Relaxed crystal structures

Na2CrBr4 (C2/m), relaxed in r2SCAN+rVV10:
{"group": "C2/m", "cell": {"a": 8.298, "b": 11.405, "c": 4.081, "beta": 90.61}, "sites": [["Na", "4e", 0.25, 0.25, 0], ["Cr", "2c", 0, 0, 0.5], ["Br", "4h", 0, 0.2261, 0.5], ["Br", "4i", 0.23, 0, 0.921]]}

NaCrF3 (C2/c), relaxed in r2SCAN+rVV10:
{"group": "I2/a", "cell": {"a": 7.673, "b": 5.728, "c": 5.83, "beta": 91.85}, "sites": [["Cr", "4a", 0, 0, 0], ["Na", "4e", 0.25, 0.5119, 0], ["F", "4e", 0.25, 0.9058, 0], ["F", "8f", 0.9525, 0.7959, 0.3401]]}

NaPdCrF6 (R3), relaxed in r2SCAN+rVV10:
{"group": "R3", "cell": {"a": 5.455, "c": 13.815}, "sites": [["Cr", "3a", 0, 0, 0], ["Pd", "3a", 0, 0, 0.5017], ["Na", "3a", 0, 0, 0.2838], ["F", "9b", 0.0556, 0.3174, 0.0738], ["F", "9b", 0.9578, 0.6968, 0.9193]]}

NaCrN2 (I-42d), relaxed in r2SCAN+rVV10:
{"group": "I-42d", "cell": {"a": 5.071, "c": 8.073}, "sites": [["Cr", "4a", 0, 0, 0], ["Na", "4b", 0, 0, 0.5], ["N", "8d", 0.1383, 0.25, 0.125]]}

Na2CrMoN4 (I-4), relaxed in r2SCAN+rVV10:
{"group": "I-4", "cell": {"a": 5.198, "c": 8.282}, "sites": [["Cr", "2a", 0, 0, 0], ["Mo", "2c", 0, 0.5, 0.25], ["Na", "2b", 0, 0, 0.5], ["Na", "2d", 0, 0.5, 0.75], ["N", "8g", 0.1512, 0.2458, 0.1241]]}

Na2CrN2 (I212121), relaxed in r2SCAN+rVV10:
{"group": "I2_12_12_1", "cell": {"a": 5.332, "b": 5.48, "c": 8.66}, "sites": [["Na", "4a", 0.0654, 0, 0.25], ["Na", "4c", 0, 0.25, 0.9552], ["Cr", "4c", 0, 0.25, 0.6211], ["N", "4a", 0.627, 0, 0.25], ["N", "4b", 0.25, 0.8895, 0]]}

NaCrON (I212121), relaxed in r2SCAN+rVV10:
{"group": "I2_12_12_1", "cell": {"a": 5.065, "b": 5.06, "c": 8.107}, "sites": [["Na", "4c", 0, 0.25, 0.114], ["Cr", "4c", 0, 0.25, 0.6299], ["N", "4a", 0.6569, 0, 0.25], ["O", "4b", 0.25, 0.9116, 0]]}

Na3CrO4 (I-42m), relaxed in r2SCAN+rVV10:
{"group": "I-42m", "cell": {"a": 5.049, "c": 9.002}, "sites": [["Cr", "2a", 0, 0, 0], ["Na", "2b", 0, 0, 0.5], ["Na", "4d", 0, 0.5, 0.25], ["O", "8i", 0.1999, 0.1999, 0.1031]]}

NaYCr2N4 (I-4), relaxed in r2SCAN+rVV10:
{"group": "I-4", "cell": {"a": 5.271, "c": 7.229}, "sites": [["Cr", "2a", 0, 0, 0], ["Cr", "2c", 0, 0.5, 0.25], ["Na", "2b", 0, 0, 0.5], ["Y", "2d", 0, 0.5, 0.75], ["N", "8g", 0.175, 0.2465, 0.1243]]}

NaCrCl3 (Cc), relaxed in r2SCAN+rVV10:
{"group": "Ia", "cell": {"a": 9.304, "b": 6.632, "c": 7.145, "beta": 87.61}, "sites": [["Cr", "4a", 0, -0.0015, 0], ["Na", "4a", 0.2989, 0.4969, 0.0921], ["Cl", "4a", 0.2501, 0.8841, 0.9832], ["Cl", "4a", 0.9407, 0.7883, 0.3128], ["Cl", "4a", 0.0526, 0.2074, 0.6754]]}

NaTlCr2Cl6 (R3), relaxed in r2SCAN+rVV10:
{"group": "R3", "cell": {"a": 6.842, "c": 16.944}, "sites": [["Na", "3a", 0, 0, 0], ["Tl", "3a", 0, 0, 0.4679], ["Cr", "3a", 0, 0, 0.2165], ["Cr", "3a", 0, 0, 0.7132], ["Cl", "9b", 0, 0.5851, 0.9645], ["Cl", "9b", 0.1202, 0.3366, 0.7963]]}

NaCrBrCl2 (Cc), relaxed in r2SCAN+rVV10:
{"group": "Ia", "cell": {"a": 10.19, "b": 6.581, "c": 6.863, "beta": 86.98}, "sites": [["Cr", "4a", 0, 1.0024, 0], ["Na", "4a", 0.292, 0.4732, 0.0884], ["Br", "4a", 0.2486, 0.8945, 0.9996], ["Cl", "4a", 0.9479, 0.8002, 0.2997], ["Cl", "4a", 0.0451, 0.1885, 0.6881]]}

NaCrCl3 (Cc), relaxed in PBE+U:
{"group": "Ia", "cell": {"a": 9.336, "b": 6.818, "c": 7.592, "beta": 87.33}, "sites": [["Cr", "4a", 0, 0.9987, 0], ["Na", "4a", 0.3037, 0.494, 0.0952], ["Cl", "4a", 0.2505, 0.8791, 0.9806], ["Cl", "4a", 0.938, 0.7799, 0.3238], ["Cl", "4a", 0.0538, 0.2114, 0.6617]]}
